Relaxed crystal structures

HfTa3C4 (Cmmm), relaxed in PBEsol:
{"group": "Cmmm", "cell": {"a": 6.339, "b": 8.947, "c": 3.163}, "sites": [["Hf", "2a", 0, 0, 0], ["Ta", "2b", 0.5, 0, 0], ["Ta", "4f", 0.25, 0.25, 0.5], ["C", "4h", 0.2556, 0, 0.5], ["C", "4i", 0, 0.2527, 0]]}
